Relaxed structures from a DFT study of the aqueous oxidation of the Ge-Si bond of Ge(GeH3)2(OH)-SiH3 (a cluster model of SiGe) by peracetic acid; 3 further explicit waters, multistep oxidation

They can include metastable forms and fragments. Learned potentials proposed many of the starting structures.

The reactants' complex (2 C, 3 Ge, 20 H, 7 O and 1 Si atoms, singlet), relaxed in B3LYP-D4 in a continuum of water:
33
pbc="F F F"
O 0.868 0.059 0.034
Ge -0.073 1.547 0.646
Ge 1.537 2.865 1.931
Ge -0.834 2.711 -1.368
Si -1.851 0.58 1.931
O 1.507 -1.803 1.688
O 0.179 -2.274 1.933
C -0.237 -3.211 1.044
C -1.636 -3.645 1.365
O 0.44 -3.605 0.12
O 2.618 0.815 -1.885
O -0.651 -1.3 -1.797
O 0.744 0.053 -3.745
H 1.58 0.332 -0.606
H 2.106 2.03 3.096
H 0.859 4.126 2.501
H 2.699 3.296 1.013
H -1.705 1.784 -2.24
H -1.667 3.945 -0.967
H 0.378 3.18 -2.196
H -2.502 -0.508 1.161
H -2.849 1.648 2.201
H -1.357 0.05 3.226
H 1.328 -1.033 1.041
H -2.298 -3.251 0.578
H -1.68 -4.743 1.335
H -1.971 -3.273 2.341
H 2.682 1.783 -1.867
H 1.991 0.614 -2.625
H -0.141 -0.867 -1.067
H -0.44 -2.242 -1.712
H 0.188 -0.473 -3.117
H 0.189 0.808 -3.995

The products' complex (2 C, 3 Ge, 20 H, 7 O and 1 Si atoms, singlet), relaxed in B3LYP-D4 in a continuum of water:
33
pbc="F F F"
O -0.366 -1.415 -0.419
Ge 1.353 -0.899 -0.755
Ge 2.765 -2.613 0.275
Ge 1.627 -0.201 -3.084
Si 1.961 1.012 1.769
O 1.488 0.65 0.231
O -2.364 0.79 1.252
C -1.932 0.106 2.18
C -2.262 0.36 3.622
O -1.119 -0.916 1.994
O -2.151 -0.826 -2.347
O -0.695 2.251 -0.48
O -1.627 1.771 -2.981
H -1.018 -1.161 -1.129
H 4.142 -2.01 0.598
H 2.099 -3.133 1.561
H 2.923 -3.764 -0.735
H 1.394 1.316 -3.185
H 3.063 -0.537 -3.522
H 0.622 -0.956 -3.969
H 2.331 -0.225 2.502
H 0.85 1.691 2.478
H 3.133 1.921 1.727
H -0.886 -1.065 1.009
H -3.025 1.142 3.712
H -2.606 -0.569 4.1
H -1.343 0.678 4.141
H -3.047 -0.84 -1.977
H -2.003 0.114 -2.627
H -1.333 1.762 0.08
H 0.144 1.763 -0.332
H -0.876 1.801 -3.594
H -1.241 1.999 -2.095

An intermediate (2 C, 3 Ge, 20 H, 7 O and 1 Si atoms, singlet), relaxed in B3LYP-D4 in a continuum of water:
33
pbc="F F F"
O -0.045 -1.644 -1.226
Ge 1.563 -0.761 -0.528
Ge 2.584 -0.062 -2.644
Ge 2.684 -2.747 0.363
Si 1.281 0.99 1.115
O -0.585 0.879 0.645
O -1.372 1.775 1.476
C -2.214 1.139 2.296
C -2.977 2.107 3.151
O -2.342 -0.074 2.34
O -1.768 -2.144 0.624
O -1.119 -0.326 -3.162
O -1.084 1.986 -1.798
H -0.493 -1.147 -1.999
H 2.395 -1.165 -3.706
H 1.939 1.24 -3.159
H 4.093 0.18 -2.441
H 1.872 -3.339 1.534
H 2.81 -3.82 -0.738
H 4.094 -2.391 0.872
H 2.822 0.843 1.257
H 0.952 0.689 2.537
H 1.299 2.435 0.746
H -0.741 -1.833 -0.504
H -2.735 1.898 4.205
H -2.734 3.15 2.915
H -4.053 1.927 3.007
H -1.881 -1.36 1.213
H -1.448 -2.855 1.201
H -1.105 0.587 -2.763
H -0.498 -0.294 -3.906
H -0.877 1.602 -0.908
H -0.317 2.537 -2.016

A reactant or product on its own (3 Ge, 10 H, 2 O and 1 Si atoms, singlet), relaxed in B3LYP-D4 in a continuum of water:
16
pbc="F F F"
O -1.115 -1.667 -0.166
Ge -0.063 -0.203 -0.465
Ge 1.829 -0.76 -1.907
Ge -1.628 1.602 -0.979
O 0.684 0.145 1.169
Si 0.135 0.033 2.713
H -0.591 -2.481 -0.102
H 2.812 0.424 -1.924
H 2.532 -2.013 -1.351
H 1.32 -1.035 -3.332
H -0.85 2.929 -1.018
H -2.714 1.667 0.11
H -2.276 1.341 -2.35
H 1.032 0.837 3.579
H -1.253 0.554 2.831
H 0.146 -1.374 3.19
